Relaxed crystal structures

Tl3ErBr6 (C2), relaxed in r2SCAN+rVV10:
{"group": "C2", "cell": {"a": 8.024, "b": 13.782, "c": 7.374, "beta": 112.78}, "sites": [["Tl", "2a", 0, 0, 0], ["Tl", "2a", 0, 0.3309, 0], ["Tl", "2b", 0, 0.4859, 0.5], ["Er", "2a", 0, 0.6696, 0], ["Br", "4c", 0.1994, 0.669, 0.7647], ["Br", "4c", 0.2296, 0.5274, 0.2336], ["Br", "4c", 0.2254, 0.8095, 0.2398]]}

K3ScBr6 (C2), relaxed in r2SCAN+rVV10:
{"group": "C2", "cell": {"a": 7.897, "b": 13.153, "c": 7.593, "beta": 111.13}, "sites": [["K", "2a", 0, 0, 0], ["K", "2a", 0, 0.3228, 0], ["K", "2b", 0, 0.4757, 0.5], ["Sc", "2a", 0, 0.6642, 0], ["Br", "4c", 0.193, 0.6633, 0.7761], ["Br", "4c", 0.2161, 0.5215, 0.2185], ["Br", "4c", 0.2195, 0.8057, 0.2219]]}

Na3AlBr6 (C2), relaxed in r2SCAN+rVV10:
{"group": "C2", "cell": {"a": 7.044, "b": 12.004, "c": 6.94, "beta": 110.69}, "sites": [["Na", "2a", 0, 0, 0], ["Na", "2a", 0, 0.3321, 0], ["Na", "2b", 0, 0.4867, 0.5], ["Al", "2a", 0, 0.666, 0], ["Br", "4c", 0.211, 0.6673, 0.7762], ["Br", "4c", 0.227, 0.52, 0.2312], ["Br", "4c", 0.2275, 0.8152, 0.2318]]}

Na3AlBr6 (R-3), relaxed in r2SCAN+rVV10:
{"group": "R-3", "cell": {"a": 7.18, "c": 18.147}, "sites": [["Al", "3a", 0, 0, 0], ["Na", "3b", 0, 0, 0.5], ["Na", "6c", 0, 0, 0.2025], ["Br", "18f", 0.2702, 0.9703, 0.0795]]}

Na3AlBr6 (R3), relaxed in r2SCAN+rVV10:
{"group": "R3", "cell": {"a": 7.074, "c": 18.651}, "sites": [["Al", "3a", 0, 0, 0.998], ["Na", "3a", 0, 0, 0.4896], ["Na", "3a", 0, 0, 0.1971], ["Na", "3a", 0, 0, 0.6857], ["Br", "9b", 0.277, 0.9815, 0.0783], ["Br", "9b", 0.7248, 0.0326, 0.9216]]}

Na3ScBr6 (R3), relaxed in r2SCAN+rVV10:
{"group": "R3", "cell": {"a": 7.147, "c": 19.208}, "sites": [["Sc", "3a", 0, 0, 0.998], ["Na", "3a", 0, 0, 0.4905], ["Na", "3a", 0, 0, 0.193], ["Na", "3a", 0, 0, 0.6841], ["Br", "9b", 0.2916, 0.9899, 0.0821], ["Br", "9b", 0.7076, 0.0296, 0.9214]]}

K3ScBr6 (R3), relaxed in r2SCAN+rVV10:
{"group": "R3", "cell": {"a": 7.901, "c": 19.256}, "sites": [["Sc", "3a", 0, 0, 0.998], ["K", "3a", 0, 0, 0.4919], ["K", "3a", 0, 0, 0.217], ["K", "3a", 0, 0, 0.7079], ["Br", "9b", 0.2493, 0.9624, 0.0803], ["Br", "9b", 0.7511, 0.054, 0.922]]}

YGa3Br6 (R3), relaxed in r2SCAN+rVV10:
{"group": "R3", "cell": {"a": 7.715, "c": 19.405}, "sites": [["Y", "3a", 0, 0, 0.998], ["Ga", "3a", 0, 0, 0.4871], ["Ga", "3a", 0, 0, 0.2015], ["Ga", "3a", 0, 0, 0.6889], ["Br", "9b", 0.2817, 0.9941, 0.0892], ["Br", "9b", 0.722, 0.0482, 0.9222]]}

GaBr (Fm-3m), relaxed in r2SCAN+rVV10:
{"group": "Fm-3m", "cell": {"a": 6.197}, "sites": [["Ga", "4a", 0, 0, 0], ["Br", "4b", 0.5, 0.5, 0.5]]}

Na3ScBr6 (R-3), relaxed in r2SCAN+rVV10:
{"group": "R-3", "cell": {"a": 7.229, "c": 18.894}, "sites": [["Sc", "3a", 0, 0, 0], ["Na", "3b", 0, 0, 0.5], ["Na", "6c", 0, 0, 0.1952], ["Br", "18f", 0.286, 0.9763, 0.0814]]}

Rb3BiBr6 (R-3), relaxed in r2SCAN+rVV10:
{"group": "R-3", "cell": {"a": 8.593, "c": 19.115}, "sites": [["Bi", "3a", 0, 0, 0], ["Rb", "3b", 0, 0, 0.5], ["Rb", "6c", 0, 0, 0.2297], ["Br", "18f", 0.2505, 0.9612, 0.0863]]}
